Relaxed structures from a DFT study of an adlayer of Cp on Si-terminated TiSi(210) (axes b < c < a)

They can include metastable forms and reference structures, such as a clean host or a free molecule. Learned potentials proposed many of the starting structures, and made any amorphous part.

A slab (C5H5Si32Ti32), relaxed in rev-vdW-DF2 with the first 36 atoms held:
74
Lattice="10.9641 0 0 -4.5495 8.8918 0 0 0 27.5" pbc="T T F"
Si -0.157 1.901 6
Si 4.657 3.206 6
Si -2.432 6.347 6
Si 2.382 7.652 6
Ti 2.087 3.151 6.142
Ti 6.984 4.295 6.142
Ti -0.188 7.597 6.142
Ti 4.709 8.741 6.142
Ti 1.447 0.019 6.636
Ti 6.344 1.162 6.636
Ti -0.828 4.465 6.636
Ti 4.069 5.608 6.636
Si 3.774 1.107 6.778
Si 8.588 2.413 6.778
Si 1.499 5.553 6.778
Si 6.313 6.859 6.778
Si 8.401 0.67 8.426
Si 2.251 1.975 8.426
Si 6.126 5.116 8.426
Si -0.024 6.421 8.426
Ti -0.319 1.92 8.568
Ti 4.578 3.064 8.568
Ti -2.594 6.366 8.568
Ti 2.303 7.51 8.568
Ti 7.73 3.234 9.062
Ti 1.663 4.377 9.062
Ti 5.455 7.68 9.062
Ti -0.612 8.823 9.062
Si 6.182 1.181 9.204
Si -0.907 4.322 9.204
Si 3.907 5.627 9.204
Si -3.182 8.768 9.204
Si -0.155 0.744 10.852
Si 3.72 3.885 10.852
Si -2.43 5.19 10.852
Si 1.445 8.331 10.852
Ti 2.174 1.83 11.033
Ti 5.952 5.136 11.008
Ti -0.102 6.271 11.031
Ti 8.242 0.672 11.066
Ti 5.319 2.01 11.505
Ti -0.754 3.142 11.518
Ti 3.058 6.449 11.483
Ti -2.995 7.593 11.463
Si 7.622 3.137 11.626
Si 1.516 4.345 11.618
Si -0.749 8.803 11.617
Si 5.395 7.541 11.767
Ti -2.48 5.08 13.349
Ti 1.325 8.377 13.346
Ti -0.224 0.674 13.36
Ti 3.572 3.914 13.35
Si 1.301 2.736 13.54
Si 6.16 3.942 13.47
Si -0.969 7.19 13.525
Si 3.922 8.364 13.57
Ti 0.627 5.273 13.746
Ti 2.935 0.837 13.752
Ti 7.86 1.906 13.761
Si 2.873 6.305 14.094
Si -3.222 7.684 14.052
Si 5.24 1.859 14.179
Si -0.948 3.188 14.203
Ti 5.561 6.286 14.45
H 6.676 4.069 16.369
H 4.012 4.458 16.421
C 6.173 5.031 16.425
C 4.772 5.237 16.444
C 6.809 6.293 16.529
H -3.083 6.459 16.597
C 4.539 6.639 16.564
C 5.798 7.291 16.604
H 3.572 7.124 16.669
H 5.96 8.362 16.699

A slab (C5H5Si32Ti32), relaxed in rev-vdW-DF2 with the first 36 atoms held:
74
Lattice="10.9641 0 0 -4.5495 8.8918 0 0 0 27.5" pbc="T T F"
Si -0.157 1.901 6
Si 4.657 3.206 6
Si -2.432 6.347 6
Si 2.382 7.652 6
Ti 2.087 3.151 6.142
Ti 6.984 4.295 6.142
Ti -0.188 7.597 6.142
Ti 4.709 8.741 6.142
Ti 1.447 0.019 6.636
Ti 6.344 1.162 6.636
Ti -0.828 4.465 6.636
Ti 4.069 5.608 6.636
Si 3.774 1.107 6.778
Si 8.588 2.413 6.778
Si 1.499 5.553 6.778
Si 6.313 6.859 6.778
Si 8.401 0.67 8.426
Si 2.251 1.975 8.426
Si 6.126 5.116 8.426
Si -0.024 6.421 8.426
Ti -0.319 1.92 8.568
Ti 4.578 3.064 8.568
Ti -2.594 6.366 8.568
Ti 2.303 7.51 8.568
Ti 7.73 3.234 9.062
Ti 1.663 4.377 9.062
Ti 5.455 7.68 9.062
Ti -0.612 8.823 9.062
Si 6.182 1.181 9.204
Si -0.907 4.322 9.204
Si 3.907 5.627 9.204
Si -3.182 8.768 9.204
Si -0.155 0.744 10.852
Si 3.72 3.885 10.852
Si -2.43 5.19 10.852
Si 1.445 8.331 10.852
Ti 2.174 1.83 11.033
Ti 5.952 5.136 11.008
Ti -0.102 6.271 11.031
Ti 8.242 0.672 11.066
Ti 5.319 2.01 11.505
Ti -0.754 3.142 11.518
Ti 3.058 6.449 11.483
Ti -2.995 7.593 11.463
Si 7.622 3.137 11.626
Si 1.516 4.344 11.618
Si -0.749 8.803 11.617
Si 5.395 7.541 11.768
Ti -2.48 5.08 13.349
Ti 1.324 8.376 13.346
Ti -0.224 0.673 13.36
Ti 3.572 3.914 13.35
Si 1.3 2.736 13.54
Si 6.16 3.941 13.47
Si -0.969 7.19 13.525
Si 3.922 8.364 13.571
Ti 0.626 5.273 13.746
Ti 2.934 0.836 13.752
Ti 7.859 1.905 13.761
Si 2.872 6.305 14.095
Si -3.222 7.683 14.052
Si 5.24 1.859 14.178
Si -0.948 3.187 14.203
Ti 5.561 6.285 14.451
H 6.65 4.052 16.368
H 3.992 4.473 16.426
C 6.16 5.02 16.426
C 4.761 5.243 16.447
C 6.811 6.275 16.528
H -3.079 6.427 16.593
C 4.545 6.648 16.567
C 5.812 7.285 16.606
H 3.584 7.144 16.673
H 5.987 8.353 16.702

A slab (C10H10Si32Ti32), relaxed in rev-vdW-DF2 with the first 36 atoms held:
84
Lattice="10.9641 0 0 -4.5495 8.8918 0 0 0 27.5" pbc="T T F"
Si -0.157 1.901 6
Si 4.657 3.206 6
Si -2.432 6.347 6
Si 2.382 7.652 6
Ti 2.087 3.151 6.142
Ti 6.984 4.295 6.142
Ti -0.188 7.597 6.142
Ti 4.709 8.741 6.142
Ti 1.447 0.019 6.636
Ti 6.344 1.162 6.636
Ti -0.828 4.465 6.636
Ti 4.069 5.608 6.636
Si 3.774 1.107 6.778
Si 8.588 2.413 6.778
Si 1.499 5.553 6.778
Si 6.313 6.859 6.778
Si 8.401 0.67 8.426
Si 2.251 1.975 8.426
Si 6.126 5.116 8.426
Si -0.024 6.421 8.426
Ti -0.319 1.92 8.568
Ti 4.578 3.064 8.568
Ti -2.594 6.366 8.568
Ti 2.303 7.51 8.568
Ti 7.73 3.234 9.062
Ti 1.663 4.377 9.062
Ti 5.455 7.68 9.062
Ti -0.612 8.823 9.062
Si 6.182 1.181 9.204
Si -0.907 4.322 9.204
Si 3.907 5.627 9.204
Si -3.182 8.768 9.204
Si -0.155 0.744 10.852
Si 3.72 3.885 10.852
Si -2.43 5.19 10.852
Si 1.445 8.331 10.852
Ti 8.232 0.683 11.007
Ti 2.16 1.835 11.01
Ti 5.969 5.111 11.053
Ti -0.122 6.313 11.066
Ti 5.379 2.036 11.413
Ti -0.71 3.143 11.459
Ti 3.038 6.45 11.503
Ti -3.01 7.6 11.493
Si 1.517 4.368 11.614
Si 5.351 7.57 11.61
Si 7.687 3.095 11.752
Si -0.763 8.88 11.778
Ti 3.589 3.929 13.34
Ti -2.496 5.123 13.343
Ti -0.229 0.616 13.355
Ti 1.322 8.318 13.374
Si 3.89 8.35 13.438
Si 1.304 2.719 13.457
Si 6.187 3.872 13.543
Si -0.983 7.21 13.611
Ti 0.641 5.277 13.75
Ti 5.548 6.295 13.729
Si 5.034 1.796 13.91
Si -0.937 3.238 14.043
Si -3.275 7.535 14.121
Si 2.954 6.282 14.188
Ti 7.841 1.825 14.335
Ti 2.711 0.834 14.564
H 1.934 8.676 16.193
C 8.54 0.633 16.319
C 7.122 0.664 16.259
H 1.137 2.858 16.341
H 4.599 8.626 16.279
C 6.714 2.025 16.401
H 0.335 0.271 16.495
C 1.358 0.634 16.527
C 1.773 1.986 16.468
C 9.002 1.962 16.488
H 5.7 2.394 16.481
C 7.877 2.825 16.522
C 3.18 2.024 16.6
H -0.931 2.264 16.637
H 3.773 2.934 16.616
H 7.902 3.906 16.636
C 3.642 0.685 16.748
C -2.033 8.718 16.704
H -2.013 7.638 16.821
H 4.664 0.369 16.919

A slab (C10H10Si32Ti32), relaxed in rev-vdW-DF2 with the first 36 atoms held:
84
Lattice="10.9641 0 0 -4.5495 8.8918 0 0 0 27.5" pbc="T T F"
Si -0.157 1.901 6
Si 4.657 3.206 6
Si -2.432 6.347 6
Si 2.382 7.652 6
Ti 2.087 3.151 6.142
Ti 6.984 4.295 6.142
Ti -0.188 7.597 6.142
Ti 4.709 8.741 6.142
Ti 1.447 0.019 6.636
Ti 6.344 1.162 6.636
Ti -0.828 4.465 6.636
Ti 4.069 5.608 6.636
Si 3.774 1.107 6.778
Si 8.588 2.413 6.778
Si 1.499 5.553 6.778
Si 6.313 6.859 6.778
Si 8.401 0.67 8.426
Si 2.251 1.975 8.426
Si 6.126 5.116 8.426
Si -0.024 6.421 8.426
Ti -0.319 1.92 8.568
Ti 4.578 3.064 8.568
Ti -2.594 6.366 8.568
Ti 2.303 7.51 8.568
Ti 7.73 3.234 9.062
Ti 1.663 4.377 9.062
Ti 5.455 7.68 9.062
Ti -0.612 8.823 9.062
Si 6.182 1.181 9.204
Si -0.907 4.322 9.204
Si 3.907 5.627 9.204
Si -3.182 8.768 9.204
Si -0.155 0.744 10.852
Si 3.72 3.885 10.852
Si -2.43 5.19 10.852
Si 1.445 8.331 10.852
Ti 8.242 0.68 11.022
Ti 2.154 1.855 11.032
Ti 5.965 5.127 11.026
Ti -0.124 6.301 11.038
Ti 5.343 2.019 11.455
Ti -0.723 3.148 11.48
Ti 3.071 6.462 11.466
Ti -2.998 7.593 11.49
Si 7.638 3.127 11.604
Si 5.363 7.57 11.609
Si 1.516 4.427 11.777
Si -0.756 8.868 11.767
Ti -0.21 0.597 13.333
Ti -2.484 5.051 13.338
Ti 3.627 3.845 13.368
Ti 1.358 8.286 13.361
Si 1.314 2.694 13.488
Si 6.212 3.878 13.544
Si -0.953 7.152 13.507
Si 3.928 8.308 13.537
Ti 7.881 1.845 13.708
Ti 5.6 6.302 13.732
Si 5.321 1.748 14.024
Si -0.95 3.086 14.111
Si 2.988 6.194 14.062
Si -3.217 7.559 14.126
Ti 2.937 0.851 14.457
Ti 0.544 5.251 14.504
H 2.639 3.471 15.98
H -1.345 7.037 16.115
H 0.61 1.631 16.178
C 2.732 2.416 16.208
C 1.674 1.459 16.315
C -0.552 6.337 16.316
H 1.322 7.591 16.289
C 0.84 6.622 16.396
C 3.942 1.764 16.534
H 4.916 2.238 16.615
H -1.703 4.456 16.61
C -0.745 4.968 16.573
C 2.253 0.224 16.689
C 1.504 5.408 16.714
C 3.653 0.417 16.82
C 0.521 4.394 16.828
H 2.568 5.303 16.902
H -2.85 8.21 16.923
H 0.69 3.373 17.134
H -0.179 8.578 17.159

A slab (C15H15Si32Ti32), relaxed in rev-vdW-DF2 with the first 36 atoms held:
94
Lattice="10.9641 0 0 -4.5495 8.8918 0 0 0 27.5" pbc="T T F"
Si -0.157 1.901 6
Si 4.657 3.206 6
Si -2.432 6.347 6
Si 2.382 7.652 6
Ti 2.087 3.151 6.142
Ti 6.984 4.295 6.142
Ti -0.188 7.597 6.142
Ti 4.709 8.741 6.142
Ti 1.447 0.019 6.636
Ti 6.344 1.162 6.636
Ti -0.828 4.465 6.636
Ti 4.069 5.608 6.636
Si 3.774 1.107 6.778
Si 8.588 2.413 6.778
Si 1.499 5.553 6.778
Si 6.313 6.859 6.778
Si 8.401 0.67 8.426
Si 2.251 1.975 8.426
Si 6.126 5.116 8.426
Si -0.024 6.421 8.426
Ti -0.319 1.92 8.568
Ti 4.578 3.064 8.568
Ti -2.594 6.366 8.568
Ti 2.303 7.51 8.568
Ti 7.73 3.234 9.062
Ti 1.663 4.377 9.062
Ti 5.455 7.68 9.062
Ti -0.612 8.823 9.062
Si 6.182 1.181 9.204
Si -0.907 4.322 9.204
Si 3.907 5.627 9.204
Si -3.182 8.768 9.204
Si -0.155 0.744 10.852
Si 3.72 3.885 10.852
Si -2.43 5.19 10.852
Si 1.445 8.331 10.852
Ti 8.253 0.651 11.049
Ti 2.142 1.873 11.032
Ti 5.959 5.117 11.005
Ti -0.133 6.318 11.039
Ti 5.343 2.029 11.449
Ti 3.107 6.477 11.419
Ti -2.958 7.604 11.435
Ti -0.73 3.152 11.482
Si 7.641 3.118 11.605
Si 3.787 0.005 11.762
Si 1.504 4.455 11.771
Si 5.422 7.522 11.754
Ti -0.259 0.643 13.341
Ti -2.502 5.062 13.341
Ti 1.334 8.315 13.342
Ti 3.587 3.84 13.368
Si 1.26 2.726 13.487
Si 6.172 3.892 13.453
Si -0.99 7.19 13.505
Si 3.903 8.274 13.559
Ti 7.822 1.817 13.71
Si 2.729 6.188 13.916
Si 5.259 1.774 14.037
Si -3.285 7.58 13.983
Si -1.009 3.075 14.113
Ti 5.494 6.218 14.405
Ti 2.836 0.866 14.469
Ti 0.379 5.242 14.594
H 2.263 3.434 15.986
H -1.438 7.123 16.085
H 0.424 1.476 16.19
C 2.472 2.403 16.228
C 1.497 1.371 16.326
H 6.521 3.994 16.334
H 3.871 4.399 16.256
C 4.62 5.174 16.327
C 6.018 4.957 16.39
C -0.734 6.356 16.359
C 3.735 1.851 16.54
H -2.018 4.529 16.486
C -1.037 4.991 16.544
C 4.382 6.573 16.46
H 3.418 7.068 16.514
H 1.203 7.477 16.481
H 4.675 2.387 16.619
C 6.644 6.211 16.551
C 0.657 6.54 16.553
C 5.638 7.215 16.583
C 2.174 0.187 16.696
H 7.708 6.351 16.677
H 5.79 8.284 16.705
C 3.556 0.481 16.813
C 0.167 4.322 16.866
C 1.214 5.277 16.871
H -2.855 8.15 16.966
H 0.254 3.278 17.133
H -0.215 8.694 17.13
H 2.239 5.099 17.17

A slab (C15H15Si32Ti32), relaxed in rev-vdW-DF2 with the first 36 atoms held:
94
Lattice="10.9641 0 0 -4.5495 8.8918 0 0 0 27.5" pbc="T T F"
Si -0.157 1.901 6
Si 4.657 3.206 6
Si -2.432 6.347 6
Si 2.382 7.652 6
Ti 2.087 3.151 6.142
Ti 6.984 4.295 6.142
Ti -0.188 7.597 6.142
Ti 4.709 8.741 6.142
Ti 1.447 0.019 6.636
Ti 6.344 1.162 6.636
Ti -0.828 4.465 6.636
Ti 4.069 5.608 6.636
Si 3.774 1.107 6.778
Si 8.588 2.413 6.778
Si 1.499 5.553 6.778
Si 6.313 6.859 6.778
Si 8.401 0.67 8.426
Si 2.251 1.975 8.426
Si 6.126 5.116 8.426
Si -0.024 6.421 8.426
Ti -0.319 1.92 8.568
Ti 4.578 3.064 8.568
Ti -2.594 6.366 8.568
Ti 2.303 7.51 8.568
Ti 7.73 3.234 9.062
Ti 1.663 4.377 9.062
Ti 5.455 7.68 9.062
Ti -0.612 8.823 9.062
Si 6.182 1.181 9.204
Si -0.907 4.322 9.204
Si 3.907 5.627 9.204
Si -3.182 8.768 9.204
Si -0.155 0.744 10.852
Si 3.72 3.885 10.852
Si -2.43 5.19 10.852
Si 1.445 8.331 10.852
Ti 8.239 0.669 11.005
Ti 2.157 1.839 11.013
Ti 5.97 5.113 11.027
Ti -0.119 6.312 11.052
Ti 5.373 2.035 11.414
Ti -0.695 3.144 11.46
Ti 3.047 6.468 11.482
Ti -3.002 7.596 11.46
Si 1.529 4.369 11.62
Si 7.698 3.082 11.724
Si 5.363 7.555 11.684
Si -0.771 8.886 11.762
Ti -2.477 5.094 13.327
Ti -0.217 0.627 13.368
Si 6.18 3.868 13.419
Ti 3.574 3.989 13.407
Ti 1.296 8.353 13.35
Si 1.34 2.709 13.51
Si 3.872 8.404 13.478
Si -0.992 7.197 13.558
Ti 0.61 5.27 13.736
Si 5.024 1.804 13.922
Si -0.914 3.218 14.039
Ti 5.46 6.266 13.962
Si -3.3 7.485 14.036
Si 2.841 6.381 14.109
Ti 7.832 1.916 14.372
Ti 2.71 0.716 14.559
H 3.982 3.641 15.701
H 6.284 5.059 15.95
C 4.078 4.645 16.134
C 5.281 5.435 16.167
H 0.189 0.555 16.31
H 6.325 0.144 16.358
C 1.268 0.609 16.43
C 8.452 0.813 16.403
C 7.042 0.96 16.375
C 6.753 2.354 16.437
H 4.426 8.756 16.384
C 9.028 2.104 16.491
H 5.784 2.83 16.5
C 7.98 3.058 16.497
C -2.412 8.376 16.541
C 2.051 1.782 16.582
H -0.882 2.333 16.611
H 1.687 2.805 16.569
H 8.106 4.135 16.575
H -2.71 7.331 16.566
C -1.095 8.858 16.733
C 3.396 1.381 16.777
C 3.11 5.298 16.926
H -0.21 8.24 16.859
H 4.22 2.042 17.005
C 5.016 6.561 16.993
H 2.081 4.974 17.078
H 5.755 7.297 17.307
C 3.685 6.474 17.446
H 3.186 7.194 18.093

A slab (C15H15Si32Ti32), relaxed in rev-vdW-DF2 with the first 36 atoms held:
94
Lattice="10.9641 0 0 -4.5495 8.8918 0 0 0 27.5" pbc="T T F"
Si -0.157 1.901 6
Si 4.657 3.206 6
Si -2.432 6.347 6
Si 2.382 7.652 6
Ti 2.087 3.151 6.142
Ti 6.984 4.295 6.142
Ti -0.188 7.597 6.142
Ti 4.709 8.741 6.142
Ti 1.447 0.019 6.636
Ti 6.344 1.162 6.636
Ti -0.828 4.465 6.636
Ti 4.069 5.608 6.636
Si 3.774 1.107 6.778
Si 8.588 2.413 6.778
Si 1.499 5.553 6.778
Si 6.313 6.859 6.778
Si 8.401 0.67 8.426
Si 2.251 1.975 8.426
Si 6.126 5.116 8.426
Si -0.024 6.421 8.426
Ti -0.319 1.92 8.568
Ti 4.578 3.064 8.568
Ti -2.594 6.366 8.568
Ti 2.303 7.51 8.568
Ti 7.73 3.234 9.062
Ti 1.663 4.377 9.062
Ti 5.455 7.68 9.062
Ti -0.612 8.823 9.062
Si 6.182 1.181 9.204
Si -0.907 4.322 9.204
Si 3.907 5.627 9.204
Si -3.182 8.768 9.204
Si -0.155 0.744 10.852
Si 3.72 3.885 10.852
Si -2.43 5.19 10.852
Si 1.445 8.331 10.852
Ti 8.255 0.656 11.049
Ti 2.157 1.845 11.006
Ti 5.959 5.12 11.013
Ti -0.117 6.299 11.029
Ti -2.959 7.612 11.415
Ti 5.349 2.043 11.459
Ti -0.726 3.132 11.484
Ti 3.066 6.457 11.462
Si 7.646 3.13 11.619
Si 1.509 4.376 11.684
Si -0.753 8.887 11.723
Si 5.415 7.515 11.762
Ti -0.228 0.612 13.347
Ti 1.34 8.351 13.33
Ti 3.59 3.909 13.368
Ti -2.429 5.015 13.405
Si -1.002 7.194 13.421
Si 1.329 2.669 13.484
Si 6.192 3.946 13.508
Si 3.915 8.324 13.558
Ti 7.841 1.859 13.735
Si -3.353 7.471 13.925
Si 5.285 1.824 14.036
Ti 0.524 5.208 13.963
Si 2.799 6.287 14.04
Si -0.919 3.019 14.111
Ti 2.937 0.781 14.373
Ti 5.379 6.223 14.558
H -2.449 5.539 15.704
H 0.048 6.575 15.955
C -1.579 5.029 16.139
C -0.234 5.542 16.173
H 3.785 4.273 16.319
H 0.632 0.58 16.376
C 1.713 0.69 16.387
C 2.412 1.922 16.409
H 1.943 2.9 16.393
C 4.459 5.117 16.433
C -1.869 8.536 16.44
C 3.966 0.235 16.489
C 3.799 1.642 16.485
C 4.053 6.479 16.544
H -2.043 7.471 16.505
H 4.598 2.366 16.603
H 6.489 4.177 16.567
C 5.87 5.069 16.58
H 3.031 6.847 16.571
H 0.368 8.603 16.56
C 5.213 7.268 16.731
C 6.329 6.396 16.771
C -1.618 3.865 16.936
H 5.227 8.348 16.853
C 0.521 4.671 17.006
H 7.348 6.682 16.993
H 8.481 3.221 17.089
H 1.55 4.84 17.32
C -0.33 3.646 17.461
H -0.04 2.823 18.112

A slab (C15H15Si32Ti32), relaxed in rev-vdW-DF2 with the first 36 atoms held:
94
Lattice="10.9641 0 0 -4.5495 8.8918 0 0 0 27.5" pbc="T T F"
Si -0.157 1.901 6
Si 4.657 3.206 6
Si -2.432 6.347 6
Si 2.382 7.652 6
Ti 2.087 3.151 6.142
Ti 6.984 4.295 6.142
Ti -0.188 7.597 6.142
Ti 4.709 8.741 6.142
Ti 1.447 0.019 6.636
Ti 6.344 1.162 6.636
Ti -0.828 4.465 6.636
Ti 4.069 5.608 6.636
Si 3.774 1.107 6.778
Si 8.588 2.413 6.778
Si 1.499 5.553 6.778
Si 6.313 6.859 6.778
Si 8.401 0.67 8.426
Si 2.251 1.975 8.426
Si 6.126 5.116 8.426
Si -0.024 6.421 8.426
Ti -0.319 1.92 8.568
Ti 4.578 3.064 8.568
Ti -2.594 6.366 8.568
Ti 2.303 7.51 8.568
Ti 7.73 3.234 9.062
Ti 1.663 4.377 9.062
Ti 5.455 7.68 9.062
Ti -0.612 8.823 9.062
Si 6.182 1.181 9.204
Si -0.907 4.322 9.204
Si 3.907 5.627 9.204
Si -3.182 8.768 9.204
Si -0.155 0.744 10.852
Si 3.72 3.885 10.852
Si -2.43 5.19 10.852
Si 1.445 8.331 10.852
Ti 8.243 0.659 11.019
Ti 5.98 5.095 11.041
Ti -0.114 6.285 10.999
Ti 2.15 1.863 11.053
Ti -0.681 3.17 11.415
Ti 5.341 2.01 11.489
Ti 3.079 6.482 11.451
Ti -3.007 7.586 11.486
Si -0.761 8.821 11.599
Si 1.521 4.436 11.749
Si 5.39 7.537 11.698
Si 7.699 3.07 11.762
Ti -0.208 0.637 13.346
Ti 3.601 3.887 13.344
Ti 1.295 8.369 13.349
Ti -2.503 5.11 13.359
Si -0.976 7.182 13.419
Si 6.187 3.882 13.507
Si 3.896 8.351 13.479
Si 1.268 2.766 13.557
Ti 2.866 0.832 13.72
Si -1.087 3.047 13.921
Si 2.921 6.255 14.025
Si 5.11 1.856 14.109
Ti 5.576 6.317 14.077
Si -3.183 7.657 14.135
Ti 0.521 5.285 14.358
Ti 7.722 1.724 14.54
H 6.672 5.232 15.813
H -1.982 5.442 16.18
C -0.894 5.421 16.24
C 5.884 5.843 16.29
C -0.06 6.57 16.308
H -0.41 7.598 16.258
H 3.863 8.129 16.328
H 5.84 0.087 16.423
C 8.069 0.262 16.424
C -0.059 4.276 16.412
C 6.729 0.711 16.467
H -0.379 3.247 16.508
H 4.271 4.288 16.524
C 1.274 6.138 16.508
H 10 1.326 16.637
C 8.915 1.383 16.587
C 1.276 4.721 16.556
C 6.74 2.121 16.668
C 8.092 2.537 16.738
H 2.145 4.087 16.706
H 2.145 6.764 16.676
H 5.878 2.766 16.814
H 8.417 3.55 16.945
C 4.728 5.208 16.888
H -3.889 7.622 17.009
C 6.219 6.963 17.142
C 4.349 5.95 17.999
C 5.273 7.029 18.157
H 3.499 5.747 18.649
H 5.234 7.782 18.943

A slab (C20H20Si32Ti32), relaxed in rev-vdW-DF2 with the first 36 atoms held:
104
Lattice="10.9641 0 0 -4.5495 8.8918 0 0 0 27.5" pbc="T T F"
Si -0.157 1.901 6
Si 4.657 3.206 6
Si -2.432 6.347 6
Si 2.382 7.652 6
Ti 2.087 3.151 6.142
Ti 6.984 4.295 6.142
Ti -0.188 7.597 6.142
Ti 4.709 8.741 6.142
Ti 1.447 0.019 6.636
Ti 6.344 1.162 6.636
Ti -0.828 4.465 6.636
Ti 4.069 5.608 6.636
Si 3.774 1.107 6.778
Si 8.588 2.413 6.778
Si 1.499 5.553 6.778
Si 6.313 6.859 6.778
Si 8.401 0.67 8.426
Si 2.251 1.975 8.426
Si 6.126 5.116 8.426
Si -0.024 6.421 8.426
Ti -0.319 1.92 8.568
Ti 4.578 3.064 8.568
Ti -2.594 6.366 8.568
Ti 2.303 7.51 8.568
Ti 7.73 3.234 9.062
Ti 1.663 4.377 9.062
Ti 5.455 7.68 9.062
Ti -0.612 8.823 9.062
Si 6.182 1.181 9.204
Si -0.907 4.322 9.204
Si 3.907 5.627 9.204
Si -3.182 8.768 9.204
Si -0.155 0.744 10.852
Si 3.72 3.885 10.852
Si -2.43 5.19 10.852
Si 1.445 8.331 10.852
Ti 8.244 0.651 11.017
Ti 2.134 1.883 11.037
Ti 5.978 5.093 11.036
Ti -0.137 6.328 11.024
Ti 5.388 2.036 11.41
Ti -0.68 3.161 11.431
Ti 3.085 6.478 11.433
Ti -2.991 7.602 11.466
Si 7.71 3.068 11.745
Si 5.39 7.536 11.683
Si 3.777 0.029 11.76
Si 1.507 4.465 11.758
Ti -0.253 0.638 13.35
Ti 3.581 3.867 13.338
Ti -2.533 5.107 13.34
Ti 1.307 8.295 13.359
Si 1.254 2.761 13.502
Si 6.156 3.826 13.455
Si -1.023 7.199 13.459
Si 3.884 8.317 13.468
Si 4.982 1.749 13.903
Si -1.043 3.127 13.98
Si 2.873 6.217 13.998
Ti 5.529 6.253 14.029
Si -3.273 7.561 14.085
Ti 7.743 1.762 14.392
Ti 0.47 5.303 14.478
Ti 2.636 0.832 14.594
H 6.128 4.965 15.688
H -0.152 7.867 15.952
H 0.783 2.695 16.075
H -2.016 5.907 16.099
C 0.034 6.834 16.199
H 1.543 8.806 16.202
C 6.848 0.685 16.281
C 1.513 1.949 16.341
C -0.947 5.802 16.262
C 5.64 5.774 16.278
C 8.243 0.454 16.367
C 6.616 2.085 16.432
H 4.188 8.375 16.354
H 0.277 0.084 16.536
C 8.873 1.704 16.548
C 2.902 2.173 16.518
H 5.66 2.595 16.503
H 3.427 3.121 16.461
H 3.556 4.989 16.461
C 1.243 0.582 16.553
C 7.874 2.716 16.581
C 1.281 6.288 16.567
H 9.936 1.832 16.702
H 8.018 3.779 16.75
C -0.284 4.622 16.673
H 2.22 6.82 16.677
C 3.491 0.93 16.854
H -0.764 3.69 16.927
C 1.088 4.922 16.851
C 4.358 5.559 16.909
C -2.082 8.848 16.882
H 4.521 0.773 17.147
H 7.459 6.789 17.11
H 1.839 4.242 17.229
C 6.414 6.538 17.224
H -1.952 7.82 17.184
C 4.329 6.251 18.109
C 5.611 6.857 18.306
H 3.479 6.333 18.787
H 5.902 7.463 19.163

A slab (C20H20Si32Ti32), relaxed in rev-vdW-DF2 with the first 36 atoms held:
104
Lattice="10.9641 0 0 -4.5495 8.8918 0 0 0 27.5" pbc="T T F"
Si -0.157 1.901 6
Si 4.657 3.206 6
Si -2.432 6.347 6
Si 2.382 7.652 6
Ti 2.087 3.151 6.142
Ti 6.984 4.295 6.142
Ti -0.188 7.597 6.142
Ti 4.709 8.741 6.142
Ti 1.447 0.019 6.636
Ti 6.344 1.162 6.636
Ti -0.828 4.465 6.636
Ti 4.069 5.608 6.636
Si 3.774 1.107 6.778
Si 8.588 2.413 6.778
Si 1.499 5.553 6.778
Si 6.313 6.859 6.778
Si 8.401 0.67 8.426
Si 2.251 1.975 8.426
Si 6.126 5.116 8.426
Si -0.024 6.421 8.426
Ti -0.319 1.92 8.568
Ti 4.578 3.064 8.568
Ti -2.594 6.366 8.568
Ti 2.303 7.51 8.568
Ti 7.73 3.234 9.062
Ti 1.663 4.377 9.062
Ti 5.455 7.68 9.062
Ti -0.612 8.823 9.062
Si 6.182 1.181 9.204
Si -0.907 4.322 9.204
Si 3.907 5.627 9.204
Si -3.182 8.768 9.204
Si -0.155 0.744 10.852
Si 3.72 3.885 10.852
Si -2.43 5.19 10.852
Si 1.445 8.331 10.852
Ti 8.244 0.652 11.016
Ti 2.135 1.883 11.036
Ti 5.978 5.095 11.036
Ti -0.136 6.328 11.024
Ti 5.389 2.038 11.411
Ti -0.678 3.161 11.432
Ti 3.086 6.48 11.435
Ti -2.989 7.603 11.467
Si 7.711 3.07 11.744
Si 5.391 7.538 11.684
Si 3.779 0.03 11.76
Si 1.509 4.466 11.757
Ti -0.248 0.643 13.35
Ti 3.587 3.87 13.338
Ti -2.529 5.111 13.339
Ti 1.311 8.297 13.359
Si 1.262 2.763 13.501
Si 6.161 3.831 13.456
Si -1.017 7.2 13.459
Si 3.889 8.323 13.471
Si 4.997 1.754 13.907
Si -1.031 3.138 13.982
Si 2.886 6.221 13.999
Ti 5.538 6.26 14.029
Si -3.264 7.568 14.087
Ti 7.758 1.772 14.393
Ti 0.485 5.313 14.479
Ti 2.649 0.84 14.592
H 6.141 4.974 15.69
H -0.122 7.886 15.946
H 0.803 2.712 16.073
H -1.991 5.93 16.105
C 0.062 6.853 16.196
H 1.57 8.824 16.222
C 6.875 0.704 16.294
C 1.534 1.967 16.339
C -0.922 5.823 16.266
C 5.66 5.787 16.28
C 8.271 0.474 16.372
C 6.643 2.104 16.439
H 3.447 3.14 16.444
H 4.215 8.396 16.359
H 0.3 0.102 16.546
C 8.9 1.725 16.543
C 2.924 2.192 16.508
H 5.687 2.614 16.513
H 3.577 5.007 16.485
C 1.266 0.601 16.558
C 7.901 2.737 16.577
C 1.308 6.305 16.563
H 9.965 1.855 16.69
H 8.045 3.801 16.74
C -0.26 4.644 16.68
H 2.248 6.835 16.67
C 3.515 0.951 16.848
H -0.743 3.714 16.941
C 1.112 4.941 16.854
C 4.383 5.58 16.922
C -2.057 8.869 16.884
H 4.546 0.796 17.138
H -3.477 6.806 17.089
H 1.862 4.26 17.232
C 6.443 6.556 17.215
H -1.924 7.842 17.191
C 4.364 6.279 18.118
C 5.649 6.884 18.301
H 3.52 6.367 18.802
H 5.948 7.495 19.151
